Relaxed structures from a DFT study of CH2CCHC(CH2)OH adsorbed on Si-terminated PtSi(011) (axes b < a < c)

They can include metastable forms and reference structures, such as a clean host or a free molecule. Learned potentials proposed many of the starting structures, and made any amorphous part.

A slab (C5H6OPt48Si48), relaxed in rev-vdW-DF2 with the first 48 atoms held:
108
Lattice="13.2958 0 0 -5.9615 11.8844 0 0 0 25" pbc="T T F"
Si 6.135 1.099 6
Si 12.101 1.52 6
Si 1.321 4.07 6
Si 7.286 4.491 6
Si -3.494 7.041 6
Si 2.472 7.462 6
Si 4.988 10.012 6
Si -2.342 10.433 6
Pt 3.877 0.831 6.859
Pt 8.06 2.352 6.859
Pt -0.938 3.802 6.859
Pt 3.245 5.323 6.859
Pt 7.544 6.773 6.859
Pt -1.569 8.294 6.859
Pt 2.729 9.744 6.859
Pt 6.912 11.265 6.859
Pt 10.164 0.376 7.21
Pt 1.167 1.826 7.21
Pt 5.35 3.347 7.21
Pt 9.648 4.797 7.21
Pt 0.535 6.318 7.21
Pt 4.834 7.768 7.21
Pt -4.279 9.289 7.21
Pt 0.019 10.739 7.21
Si 7.906 0.108 8.069
Si 10.422 2.658 8.069
Si 3.091 3.079 8.069
Si 5.607 5.629 8.069
Si -1.723 6.051 8.069
Si 0.793 8.601 8.069
Si 6.758 9.022 8.069
Si -4.021 11.572 8.069
Si 4.608 0.151 9.099
Si 7.124 2.701 9.099
Si -0.206 3.122 9.099
Si 2.31 5.672 9.099
Si 8.275 6.093 9.099
Si -2.505 8.643 9.099
Si 3.461 9.065 9.099
Si 5.977 11.615 9.099
Pt 0.567 0.984 9.958
Pt 4.866 2.433 9.958
Pt 9.049 3.955 9.958
Pt 0.051 5.405 9.958
Pt 4.234 6.926 9.958
Pt 8.533 8.376 9.958
Pt -0.58 9.897 9.958
Pt 3.719 11.347 9.958
Pt 11.174 1.985 10.232
Pt 5.794 9.357 10.232
Pt 6.939 0.468 10.281
Pt 2.136 3.426 10.3
Pt 6.363 4.936 10.261
Pt -2.683 6.412 10.252
Pt 1.551 7.914 10.271
Pt -3.236 10.889 10.252
Si 7.794 10.565 11.018
Si 8.914 1.669 11.091
Si -1.969 4.277 11.122
Si 4.134 4.603 11.127
Si 6.521 7.221 11.14
Si -0.684 7.577 11.118
Si 1.676 10.212 11.139
Si 2.852 1.295 11.153
Si 4.344 10.517 12.25
Si -0.429 1.228 12.252
Si 5.541 1.622 12.302
Si 8.06 4.205 12.307
Si 0.732 4.573 12.308
Si 3.244 7.128 12.29
Si 9.227 7.579 12.305
Si -1.532 10.149 12.299
Pt 10.512 0.991 12.892
Pt -3.886 9.909 12.942
Pt 5.746 3.948 13.039
Pt 0.932 6.903 13.025
Pt 6.636 10.79 13.043
Pt 10.039 5.402 13.059
Pt 5.219 8.322 13.054
Pt 0.423 11.331 13.145
Pt 7.841 1.91 13.219
Pt 1.484 2.34 13.212
Pt -1.239 3.392 13.203
Pt 3.011 4.811 13.206
Pt -1.764 7.839 13.204
Pt 2.443 9.326 13.232
Pt 3.591 0.451 13.254
Pt 7.275 6.394 13.271
Si 7.525 8.743 14.101
Si 2.755 11.655 14.12
Si 1.263 0.024 14.175
Si 3.852 2.714 14.187
Si 9.783 3.127 14.159
Si -0.973 5.686 14.174
Si 4.965 6.078 14.164
Si 0.167 9.061 14.187
C 7.326 11.051 15.378
H 11.903 0.814 15.555
C 6.052 11.621 15.71
C 7.711 9.639 15.808
H 3.971 9.248 15.931
C 3.533 11.618 15.948
C 4.855 10.962 15.996
H -4.537 9.572 16.131
O 4.864 9.614 16.112
H 9.564 0.802 16.202
H 7.054 9.247 16.592
H 2.808 11.13 16.619

A slab (C5H6OPt48Si48), relaxed in rev-vdW-DF2 with the first 48 atoms held:
108
Lattice="13.2958 0 0 -5.9615 11.8844 0 0 0 25" pbc="T T F"
Si 6.135 1.099 6
Si 12.101 1.52 6
Si 1.321 4.07 6
Si 7.286 4.491 6
Si -3.494 7.041 6
Si 2.472 7.462 6
Si 4.988 10.012 6
Si -2.342 10.433 6
Pt 3.877 0.831 6.859
Pt 8.06 2.352 6.859
Pt -0.938 3.802 6.859
Pt 3.245 5.323 6.859
Pt 7.544 6.773 6.859
Pt -1.569 8.294 6.859
Pt 2.729 9.744 6.859
Pt 6.912 11.265 6.859
Pt 10.164 0.376 7.21
Pt 1.167 1.826 7.21
Pt 5.35 3.347 7.21
Pt 9.648 4.797 7.21
Pt 0.535 6.318 7.21
Pt 4.834 7.768 7.21
Pt -4.279 9.289 7.21
Pt 0.019 10.739 7.21
Si 7.906 0.108 8.069
Si 10.422 2.658 8.069
Si 3.091 3.079 8.069
Si 5.607 5.629 8.069
Si -1.723 6.051 8.069
Si 0.793 8.601 8.069
Si 6.758 9.022 8.069
Si -4.021 11.572 8.069
Si 4.608 0.151 9.099
Si 7.124 2.701 9.099
Si -0.206 3.122 9.099
Si 2.31 5.672 9.099
Si 8.275 6.093 9.099
Si -2.505 8.643 9.099
Si 3.461 9.065 9.099
Si 5.977 11.615 9.099
Pt 0.567 0.984 9.958
Pt 4.866 2.433 9.958
Pt 9.049 3.955 9.958
Pt 0.051 5.405 9.958
Pt 4.234 6.926 9.958
Pt 8.533 8.376 9.958
Pt -0.58 9.897 9.958
Pt 3.719 11.347 9.958
Pt 11.19 1.961 10.245
Pt 6.943 0.471 10.266
Pt 2.139 3.442 10.267
Pt 6.357 4.941 10.26
Pt -2.682 6.415 10.272
Pt 1.544 7.908 10.263
Pt 5.804 9.384 10.261
Pt -3.268 10.882 10.265
Si 2.84 1.298 11.124
Si 8.938 1.654 11.056
Si -1.959 4.273 11.105
Si 4.128 4.609 11.118
Si 6.509 7.242 11.126
Si -0.687 7.582 11.124
Si 1.695 10.209 11.106
Si 7.796 10.55 11.126
Si -0.438 1.223 12.282
Si 5.513 1.63 12.28
Si 8.038 4.207 12.289
Si 0.722 4.622 12.286
Si 3.24 7.163 12.288
Si 9.196 7.583 12.294
Si -1.588 10.127 12.294
Si 4.385 10.546 12.3
Pt 10.507 0.985 12.978
Pt 1.536 2.426 13.041
Pt 5.723 3.939 13.045
Pt 0.919 6.928 13.043
Pt -3.913 9.898 13.048
Pt 7.827 1.904 13.135
Pt 10.013 5.378 13.079
Pt 5.209 8.371 13.057
Pt 0.39 11.323 13.082
Pt 3.573 0.422 13.207
Pt -1.233 3.408 13.186
Pt 3.022 4.865 13.198
Pt 7.238 6.371 13.211
Pt -1.803 7.824 13.203
Pt 2.423 9.35 13.198
Pt 6.683 10.82 13.205
Si 9.788 3.108 14.102
Si 0.134 9.071 14.149
Si 2.653 11.668 14.112
Si 1.288 0.178 14.19
Si 3.806 2.711 14.167
Si -0.987 5.68 14.158
Si 4.959 6.097 14.17
Si 7.484 8.669 14.168
C 9.637 2.896 16.013
C 3.008 11.746 15.97
C 10.277 0.455 16.316
C 10.569 1.781 16.337
H 8.596 2.656 16.268
H 12.473 1.509 16.516
H 9.943 3.825 16.516
H 5.136 11.634 16.5
O 11.834 2.248 16.561
H 1.171 10.841 16.557
C 2.115 11.299 16.867
H 2.296 11.384 17.942

A slab (C5H6OPt48Si48), relaxed in rev-vdW-DF2 with the first 48 atoms held:
108
Lattice="13.2958 0 0 -5.9615 11.8844 0 0 0 25" pbc="T T F"
Si 6.135 1.099 6
Si 12.101 1.52 6
Si 1.321 4.07 6
Si 7.286 4.491 6
Si -3.494 7.041 6
Si 2.472 7.462 6
Si 4.988 10.012 6
Si -2.342 10.433 6
Pt 3.877 0.831 6.859
Pt 8.06 2.352 6.859
Pt -0.938 3.802 6.859
Pt 3.245 5.323 6.859
Pt 7.544 6.773 6.859
Pt -1.569 8.294 6.859
Pt 2.729 9.744 6.859
Pt 6.912 11.265 6.859
Pt 10.164 0.376 7.21
Pt 1.167 1.826 7.21
Pt 5.35 3.347 7.21
Pt 9.648 4.797 7.21
Pt 0.535 6.318 7.21
Pt 4.834 7.768 7.21
Pt -4.279 9.289 7.21
Pt 0.019 10.739 7.21
Si 7.906 0.108 8.069
Si 10.422 2.658 8.069
Si 3.091 3.079 8.069
Si 5.607 5.629 8.069
Si -1.723 6.051 8.069
Si 0.793 8.601 8.069
Si 6.758 9.022 8.069
Si -4.021 11.572 8.069
Si 4.608 0.151 9.099
Si 7.124 2.701 9.099
Si -0.206 3.122 9.099
Si 2.31 5.672 9.099
Si 8.275 6.093 9.099
Si -2.505 8.643 9.099
Si 3.461 9.065 9.099
Si 5.977 11.615 9.099
Pt 0.567 0.984 9.958
Pt 4.866 2.433 9.958
Pt 9.049 3.955 9.958
Pt 0.051 5.405 9.958
Pt 4.234 6.926 9.958
Pt 8.533 8.376 9.958
Pt -0.58 9.897 9.958
Pt 3.719 11.347 9.958
Pt 1.522 7.901 10.232
Pt 5.814 9.386 10.248
Pt 6.937 0.5 10.264
Pt 11.167 1.961 10.284
Pt 2.138 3.443 10.265
Pt 6.372 4.93 10.278
Pt -2.682 6.413 10.256
Pt -3.269 10.875 10.257
Si 1.708 10.223 11.018
Si 2.841 1.296 11.116
Si 8.938 1.65 11.134
Si -1.977 4.273 11.131
Si 4.145 4.589 11.107
Si 6.545 7.235 11.106
Si 7.798 10.552 11.13
Si -0.729 7.603 11.15
Si 3.235 7.1 12.24
Si -0.471 1.212 12.306
Si 5.52 1.681 12.3
Si 8.04 4.219 12.294
Si 0.681 4.579 12.282
Si 9.227 7.606 12.325
Si -1.603 10.139 12.297
Si 4.392 10.554 12.278
Pt 1.525 2.416 13.026
Pt 10.03 5.434 13.047
Pt 0.866 6.89 12.957
Pt 5.221 8.343 12.963
Pt 2.439 9.278 13.028
Pt 0.38 11.345 12.984
Pt 10.486 0.932 13.131
Pt 5.713 3.966 13.137
Pt -3.91 9.908 13.063
Pt 3.569 0.44 13.198
Pt 7.837 1.946 13.223
Pt -1.278 3.362 13.212
Pt 3.008 4.842 13.171
Pt 7.255 6.381 13.219
Pt 6.68 10.801 13.211
Pt -1.748 7.904 13.323
Si -0.998 5.679 14.136
Si 4.943 6.148 14.115
Si 2.555 11.589 14.085
Si 1.284 0.181 14.177
Si 3.8 2.712 14.18
Si 9.755 3.173 14.185
Si 7.485 8.656 14.187
Si 0.281 9.184 14.221
C 1.809 9.305 15.404
H 1.902 7.17 15.612
C 2.456 8.095 15.808
C 2.317 10.692 15.781
C 4.414 6.539 15.984
C 3.794 7.877 16.099
H 5.557 8.681 16.144
O 4.616 8.941 16.248
H 3.716 5.739 16.267
H 1.559 11.265 16.342
H 3.236 10.648 16.376
H 5.33 6.45 16.59

A slab (C5H6OPt48Si48), relaxed in rev-vdW-DF2 with the first 48 atoms held:
108
Lattice="13.2958 0 0 -5.9615 11.8844 0 0 0 25" pbc="T T F"
Si 6.135 1.099 6
Si 12.101 1.52 6
Si 1.321 4.07 6
Si 7.286 4.491 6
Si -3.494 7.041 6
Si 2.472 7.462 6
Si 4.988 10.012 6
Si -2.342 10.433 6
Pt 3.877 0.831 6.859
Pt 8.06 2.352 6.859
Pt -0.938 3.802 6.859
Pt 3.245 5.323 6.859
Pt 7.544 6.773 6.859
Pt -1.569 8.294 6.859
Pt 2.729 9.744 6.859
Pt 6.912 11.265 6.859
Pt 10.164 0.376 7.21
Pt 1.167 1.826 7.21
Pt 5.35 3.347 7.21
Pt 9.648 4.797 7.21
Pt 0.535 6.318 7.21
Pt 4.834 7.768 7.21
Pt -4.279 9.289 7.21
Pt 0.019 10.739 7.21
Si 7.906 0.108 8.069
Si 10.422 2.658 8.069
Si 3.091 3.079 8.069
Si 5.607 5.629 8.069
Si -1.723 6.051 8.069
Si 0.793 8.601 8.069
Si 6.758 9.022 8.069
Si -4.021 11.572 8.069
Si 4.608 0.151 9.099
Si 7.124 2.701 9.099
Si -0.206 3.122 9.099
Si 2.31 5.672 9.099
Si 8.275 6.093 9.099
Si -2.505 8.643 9.099
Si 3.461 9.065 9.099
Si 5.977 11.615 9.099
Pt 0.567 0.984 9.958
Pt 4.866 2.433 9.958
Pt 9.049 3.955 9.958
Pt 0.051 5.405 9.958
Pt 4.234 6.926 9.958
Pt 8.533 8.376 9.958
Pt -0.58 9.897 9.958
Pt 3.719 11.347 9.958
Pt 6.953 0.473 10.267
Pt 11.174 1.967 10.264
Pt 2.135 3.442 10.263
Pt 6.36 4.928 10.251
Pt -2.672 6.412 10.257
Pt 1.545 7.91 10.262
Pt 5.792 9.396 10.261
Pt -3.267 10.88 10.271
Si 6.528 7.243 11.049
Si 2.845 1.302 11.124
Si 8.944 1.637 11.126
Si -1.971 4.269 11.118
Si 4.12 4.609 11.105
Si -0.686 7.581 11.125
Si 1.695 10.212 11.125
Si 7.792 10.567 11.11
Si -0.435 1.239 12.283
Si 5.52 1.635 12.294
Si 8.047 4.172 12.28
Si 0.703 4.625 12.289
Si 3.216 7.175 12.295
Si 9.208 7.591 12.295
Si -1.585 10.138 12.292
Si 4.39 10.555 12.284
Pt 10.534 0.979 13.046
Pt 1.538 2.445 13.042
Pt 5.697 3.946 13.046
Pt 10.019 5.401 13.03
Pt 5.222 8.351 13.032
Pt 0.4 11.341 13.042
Pt 7.243 6.361 13.112
Pt 0.906 6.928 13.064
Pt -3.925 9.886 13.065
Pt 3.559 0.414 13.206
Pt 7.829 1.904 13.206
Pt -1.249 3.397 13.201
Pt 3.021 4.882 13.201
Pt -1.791 7.846 13.208
Pt 2.439 9.345 13.211
Pt 6.689 10.839 13.199
Si 3.81 2.712 14.145
Si 4.981 6.118 14.1
Si 7.449 8.677 14.104
Si 1.28 0.184 14.163
Si 9.771 3.143 14.191
Si -1.022 5.683 14.169
Si 0.151 9.093 14.171
Si 2.675 11.64 14.166
C 5.219 6.31 15.959
C 7.525 8.383 16.002
C 6.64 6.017 16.257
C 7.657 6.925 16.269
H 6.901 4.959 16.393
H 9.047 5.595 16.398
H 6.575 8.78 16.391
H 8.365 8.94 16.439
O 8.957 6.567 16.459
H 3.252 6.864 16.54
C 4.283 6.673 16.846
H 4.52 6.796 17.908

A slab (C5H6OPt48Si48), relaxed in rev-vdW-DF2 with the first 48 atoms held:
108
Lattice="13.2958 0 0 -5.9615 11.8844 0 0 0 25" pbc="T T F"
Si 6.135 1.099 6
Si 12.101 1.52 6
Si 1.321 4.07 6
Si 7.286 4.491 6
Si -3.494 7.041 6
Si 2.472 7.462 6
Si 4.988 10.012 6
Si -2.342 10.433 6
Pt 3.877 0.831 6.859
Pt 8.06 2.352 6.859
Pt -0.938 3.802 6.859
Pt 3.245 5.323 6.859
Pt 7.544 6.773 6.859
Pt -1.569 8.294 6.859
Pt 2.729 9.744 6.859
Pt 6.912 11.265 6.859
Pt 10.164 0.376 7.21
Pt 1.167 1.826 7.21
Pt 5.35 3.347 7.21
Pt 9.648 4.797 7.21
Pt 0.535 6.318 7.21
Pt 4.834 7.768 7.21
Pt -4.279 9.289 7.21
Pt 0.019 10.739 7.21
Si 7.906 0.108 8.069
Si 10.422 2.658 8.069
Si 3.091 3.079 8.069
Si 5.607 5.629 8.069
Si -1.723 6.051 8.069
Si 0.793 8.601 8.069
Si 6.758 9.022 8.069
Si -4.021 11.572 8.069
Si 4.608 0.151 9.099
Si 7.124 2.701 9.099
Si -0.206 3.122 9.099
Si 2.31 5.672 9.099
Si 8.275 6.093 9.099
Si -2.505 8.643 9.099
Si 3.461 9.065 9.099
Si 5.977 11.615 9.099
Pt 0.567 0.984 9.958
Pt 4.866 2.433 9.958
Pt 9.049 3.955 9.958
Pt 0.051 5.405 9.958
Pt 4.234 6.926 9.958
Pt 8.533 8.376 9.958
Pt -0.58 9.897 9.958
Pt 3.719 11.347 9.958
Pt 2.121 3.433 10.243
Pt 6.951 0.471 10.261
Pt 11.176 1.97 10.266
Pt 6.369 4.935 10.27
Pt -2.675 6.412 10.265
Pt 1.544 7.914 10.255
Pt 5.803 9.386 10.271
Pt -3.266 10.88 10.263
Si 2.843 1.295 11.104
Si 8.944 1.637 11.125
Si -1.969 4.269 11.125
Si 4.106 4.628 11.056
Si 6.524 7.246 11.115
Si -0.686 7.581 11.114
Si 1.698 10.213 11.124
Si 7.798 10.555 11.125
Si -0.431 1.214 12.298
Si 5.55 1.631 12.29
Si 8.041 4.202 12.281
Si 0.711 4.603 12.279
Si 3.239 7.185 12.291
Si 9.211 7.6 12.282
Si -1.566 10.129 12.286
Si 4.39 10.559 12.292
Pt 10.536 0.989 13.043
Pt 5.7 3.948 13.04
Pt 10.022 5.402 13.039
Pt 0.913 6.922 13.023
Pt -3.89 9.903 13.047
Pt 1.56 2.413 13.053
Pt 3.031 4.889 13.136
Pt 5.217 8.359 13.069
Pt 0.404 11.342 13.059
Pt 3.585 0.425 13.193
Pt 7.838 1.917 13.21
Pt -1.229 3.395 13.209
Pt 7.268 6.383 13.205
Pt -1.789 7.839 13.197
Pt 2.433 9.345 13.208
Pt 6.688 10.804 13.207
Si 3.821 2.725 14.083
Si 5.009 6.1 14.108
Si 1.296 0.167 14.168
Si 9.784 3.156 14.168
Si -0.992 5.688 14.158
Si 7.508 8.663 14.163
Si 0.157 9.064 14.174
Si 2.676 11.641 14.168
C 4.518 5.976 15.92
C 3.835 2.951 15.996
H 1.388 2.831 16.132
C 3.163 5.401 16.091
C 2.869 4.071 16.206
H 2.321 6.099 16.167
H 4.853 3.229 16.302
O 1.569 3.742 16.441
H 3.532 2.038 16.528
H 6.328 6.734 16.742
C 5.337 6.309 16.928
H 5.045 6.165 17.973
